Relaxed surfaces of Zn2HfO4 (P4122)

Miller indices refer to the conventional cell with roughly a = 6.1 Å, c = 8.7 Å. A slab's termination, or an adsorbate's site, needn't be the most stable one. Unless it was free, the lattice is the bulk crystal's, which may come from another functional.

A (100) slab (8 Hf, 32 O and 16 Zn atoms), relaxed in r2SCAN:
56
Lattice="6.1716 0 0 0 8.6096 0 0 0 27.3431" pbc="T T F"
O 1.45 6.328 7.476
O 4.723 6.434 7.477
Zn 6.131 5.141 7.77
Zn 0.043 7.622 7.769
Hf 3.087 6.381 8.722
O 0.111 0.338 9.028
O 6.061 3.815 9.029
O 3.162 4.331 9.077
O 3.01 8.431 9.078
Zn 4.538 0.794 9.583
Zn 1.634 3.359 9.584
O 4.511 6.284 10.387
O 1.66 6.478 10.386
Hf 4.697 4.285 10.526
Hf 1.475 8.477 10.525
O 1.629 1.969 10.845
O 4.542 2.183 10.845
O 2.989 0.017 12.047
O 3.182 4.135 12.047
O 6.134 4.189 12.024
Zn 1.573 5.363 12.02
Zn 4.599 7.4 12.02
O 0.037 8.573 12.024
Zn 0 2.076 12.256
Hf 3.086 2.076 12.397
O 1.522 1.977 13.688
O 4.649 2.176 13.688
Zn 4.937 4.229 13.672
O 4.65 6.282 13.655
O 1.522 6.48 13.655
Zn 1.234 8.534 13.671
Hf 3.086 6.381 14.946
Zn 0 6.381 15.087
Zn 4.599 1.058 15.324
Zn 1.573 3.095 15.323
O 3.183 4.322 15.296
O 6.134 4.268 15.319
O 2.99 8.44 15.296
O 0.038 8.494 15.319
O 4.542 6.274 16.498
O 1.63 6.488 16.498
Hf 4.697 4.172 16.818
Hf 1.475 8.59 16.817
O 1.661 1.98 16.956
O 4.511 2.173 16.957
Zn 1.634 5.099 17.76
Zn 4.537 7.664 17.759
O 3.01 0.026 18.266
O 3.161 4.126 18.265
O 6.061 4.643 18.315
O 0.11 8.12 18.314
Hf 3.085 2.076 18.621
Zn 0.04 0.836 19.574
Zn 6.129 3.317 19.575
O 4.721 2.024 19.867
O 1.448 2.129 19.866

A (100) slab (8 Hf, 32 O and 16 Zn atoms), relaxed in r2SCAN:
56
Lattice="6.1716 0 0 0 8.6096 0 0 0 27.4323" pbc="T T F"
O 1.779 1.893 7.459
Zn 1.53 0.138 7.601
O 1.553 6.824 7.7
Zn 1.623 3.165 8.755
Zn 0.042 6.458 9.01
O 3.237 4.369 9.129
O 0.159 4.456 9.119
Hf 2.833 6.318 9.148
O 0.028 8.501 9.186
O 3.024 8.404 9.297
Zn 4.586 0.792 9.538
O 4.606 6.371 10.347
Hf 4.868 4.249 10.418
O 1.568 6.53 10.631
Hf 1.432 0.094 10.683
O 1.596 2.088 10.813
O 4.593 2.241 10.756
O 2.995 0.125 12.135
O 3.268 4.267 12.086
O 6.089 4.256 12.113
Zn 4.608 7.535 12.098
O 0.054 0.07 12.182
Zn 1.568 5.3 12.235
Hf 3.078 2.243 12.317
Zn 0.013 2.198 12.389
Zn 4.769 4.363 13.647
O 1.585 2.142 13.704
O 4.609 2.223 13.662
O 4.586 6.447 13.729
Zn 1.402 0.058 13.785
O 1.562 6.528 13.77
Zn 6.158 6.503 15.044
Hf 3.094 6.547 15.115
Zn 4.604 0.995 15.197
Zn 1.564 3.23 15.334
O 3.177 4.43 15.298
O 6.117 4.374 15.25
O 0.083 8.56 15.319
O 2.904 8.572 15.346
O 4.575 6.393 16.619
Hf 4.739 4.399 16.749
O 1.579 6.545 16.676
O 4.604 2.225 16.802
Hf 1.303 8.554 17.014
O 1.566 2.067 17.085
Zn 1.585 5.097 17.894
O 3.148 4.099 18.136
O 6.144 4.196 18.246
O 2.934 0.064 18.303
O 6.013 0.151 18.313
Hf 3.339 2.013 18.284
Zn 6.13 2.153 18.422
Zn 4.548 7.47 18.677
O 4.619 2.519 19.733
Zn 4.642 4.443 19.832
O 4.392 6.198 19.974

A (110) slab (12 Hf, 48 O and 24 Zn atoms), relaxed in r2SCAN:
84
Lattice="8.6096 0 0 0 8.7279 0 0 0 28.0919" pbc="T T F"
O 2.407 7.95 8.012
Zn 1.174 6.687 8.163
O 0.146 1.144 8.537
O 2.035 3.23 8.544
O 6.382 7.476 8.524
Zn 0.031 3.216 8.577
O 6.702 3.561 8.622
O 0.009 5.434 8.642
Zn 6.314 5.472 8.601
O 4.258 5.621 8.587
O 4.154 0.919 8.799
Hf 2.135 1.272 8.769
Hf 4.42 7.614 8.767
Zn 7.539 0.011 9.522
Zn 3.204 4.384 9.626
Hf 6.412 3.172 10.55
O 2.161 1.067 10.748
O 6.417 1.151 10.747
Hf 8.577 5.509 10.735
O 0.144 7.574 10.735
O 4.168 7.631 10.746
Zn 4.325 1.018 10.849
O 8.506 3.41 10.782
O 6.526 5.351 10.785
O 4.369 3.254 10.869
O 2.055 5.515 10.924
Zn 2.171 7.807 11.081
Zn 1.034 2.242 11.903
Zn 5.359 6.496 11.9
Zn 6.476 1.018 12.796
O 6.368 3.204 12.777
O 0.069 5.522 12.845
Zn 8.579 7.759 12.82
O 4.338 1.145 12.907
O 8.555 1.062 13.036
Hf 4.312 3.185 13.011
O 2.226 3.399 13.014
O 4.201 5.326 13.012
O 2.076 7.578 13.036
O 6.506 7.69 12.981
Hf 2.143 5.523 13.067
Zn 7.52 4.314 13.963
Zn 3.215 0.05 14.129
Hf 6.448 7.568 15.025
O 6.531 0.965 15.078
Hf 0.007 1.179 15.081
O 4.25 3.302 15.056
O 2.201 5.402 15.111
O 6.38 5.514 15.055
O 8.506 7.766 15.08
O 0.033 3.219 15.185
O 4.374 7.57 15.247
O 2.063 1.16 15.314
Zn 2.171 3.346 15.296
Zn 4.274 5.333 15.272
Zn 5.339 2.122 16.188
Zn 1.054 6.595 16.192
Zn 6.476 5.285 17.011
O 0.065 1.11 17.223
Zn 0.021 3.346 17.243
O 6.36 7.577 17.167
O 4.201 0.954 17.309
O 2.113 3.213 17.344
O 6.466 3.297 17.344
O 8.473 5.46 17.346
O 2.222 7.741 17.307
O 4.449 5.518 17.357
Hf 4.272 7.583 17.357
Hf 2.107 1.192 17.542
Zn 7.509 8.708 18.465
Zn 3.234 4.353 18.57
Hf 6.44 3.092 19.323
O 8.459 3.445 19.293
Hf 0.115 5.478 19.325
O 4.313 7.658 19.45
O 2.397 0.803 19.47
Zn 4.335 1.148 19.515
O 6.339 1.134 19.548
O 8.563 7.471 19.505
Zn 2.009 7.62 19.491
O 4.451 3.22 19.555
O 2.077 5.616 19.568
Zn 5.478 6.405 19.929
O 6.712 5.142 20.08

A (001) slab (16 Hf, 64 O and 32 Zn atoms), relaxed in r2SCAN:
112
Lattice="8.7279 0 0 0 8.7279 0 0 0 32.2192" pbc="T T F"
O 7.886 1.328 8.003
Zn 6.553 0.187 8.198
O 3.111 0.909 8.47
O 5.589 3.13 8.537
O 7.411 5.314 8.469
Zn 1.098 1.015 8.555
O 1.101 7.67 8.555
O 0.891 3.13 8.691
Hf 7.574 3.333 8.654
Zn 5.414 5.144 8.652
O 3.593 5.689 8.664
Hf 3.059 7.633 8.743
O 5.289 7.75 8.66
Zn 4.276 2.089 9.481
Zn 8.645 6.473 9.502
Hf 1.26 3.202 10.641
O 7.732 3.157 10.645
Zn 3.444 5.292 10.649
O 1.052 1.16 10.723
O 3.379 7.65 10.709
O 7.563 7.746 10.689
O 5.555 0.977 10.804
O 3.267 3.277 10.768
O 1.093 5.321 10.761
O 5.491 5.518 10.755
Hf 5.541 7.526 10.758
Zn 7.823 1.034 10.926
Zn 2.177 0.039 11.866
Zn 6.598 4.341 11.852
O 1.132 3.418 12.768
O 3.209 5.459 12.765
Hf 1.168 5.551 12.822
O 5.511 7.777 12.804
O 7.563 1.078 12.915
Hf 5.514 1.208 12.861
Zn 3.361 3.413 12.882
O 1.027 7.592 12.942
Zn 7.714 7.749 12.915
O 3.395 1.153 12.975
O 5.42 3.234 12.967
O 7.753 5.531 12.958
Zn 4.345 6.578 13.947
Zn 0.033 2.255 13.966
O 0.959 5.509 14.918
O 5.31 1.142 14.951
O 3.27 3.232 14.968
Zn 5.318 3.404 15.042
Hf 7.55 5.554 15.041
O 7.645 7.585 15
Zn 0.973 7.743 15.033
O 1.142 1.071 15.101
Hf 3.181 1.197 15.051
O 7.593 3.415 15.111
O 5.506 5.448 15.085
O 3.218 7.769 15.108
Zn 2.109 4.368 16.106
Zn 6.473 8.723 16.114
O 3.23 0.949 17.108
O 5.506 3.293 17.118
O 7.582 5.323 17.111
O 1.142 7.644 17.134
Zn 0.954 0.96 17.177
Hf 7.545 3.167 17.168
Zn 5.337 5.349 17.186
O 3.281 5.507 17.219
Hf 3.186 7.538 17.178
O 7.634 1.132 17.251
O 0.946 3.222 17.268
O 5.323 7.583 17.302
Zn 4.397 2.109 18.253
Zn 8.709 6.514 18.272
O 7.759 3.211 19.244
Zn 7.725 0.951 19.337
O 1.056 1.13 19.252
O 3.199 3.286 19.305
Zn 3.35 5.343 19.304
O 5.391 5.5 19.278
O 3.389 7.561 19.261
Hf 1.15 3.155 19.358
O 1.147 5.315 19.415
Hf 5.532 7.541 19.398
O 5.496 0.946 19.451
O 7.573 7.633 19.454
Zn 2.234 0.022 20.367
Zn 6.541 4.325 20.354
Zn 3.459 3.33 21.293
O 1.191 3.387 21.415
O 7.631 1.087 21.451
O 5.416 3.204 21.496
O 3.199 5.345 21.531
O 7.743 5.442 21.51
Hf 1.177 5.566 21.461
O 1.127 7.574 21.464
O 5.457 7.77 21.458
O 3.368 1.207 21.574
Hf 5.624 1.162 21.579
Zn 7.808 7.8 21.57
Zn 8.64 2.275 22.738
Zn 4.281 6.619 22.717
O 5.255 1.234 23.528
Hf 7.423 5.459 23.476
Hf 3.21 1.031 23.565
O 0.925 5.342 23.559
O 7.956 7.403 23.555
Zn 1.05 7.948 23.567
O 1.225 1.234 23.682
Zn 5.462 3.348 23.664
O 7.475 3.455 23.749
O 5.465 5.422 23.664
O 3.047 7.777 23.75
Zn 2.189 4.177 24.021
O 3.522 3.036 24.216
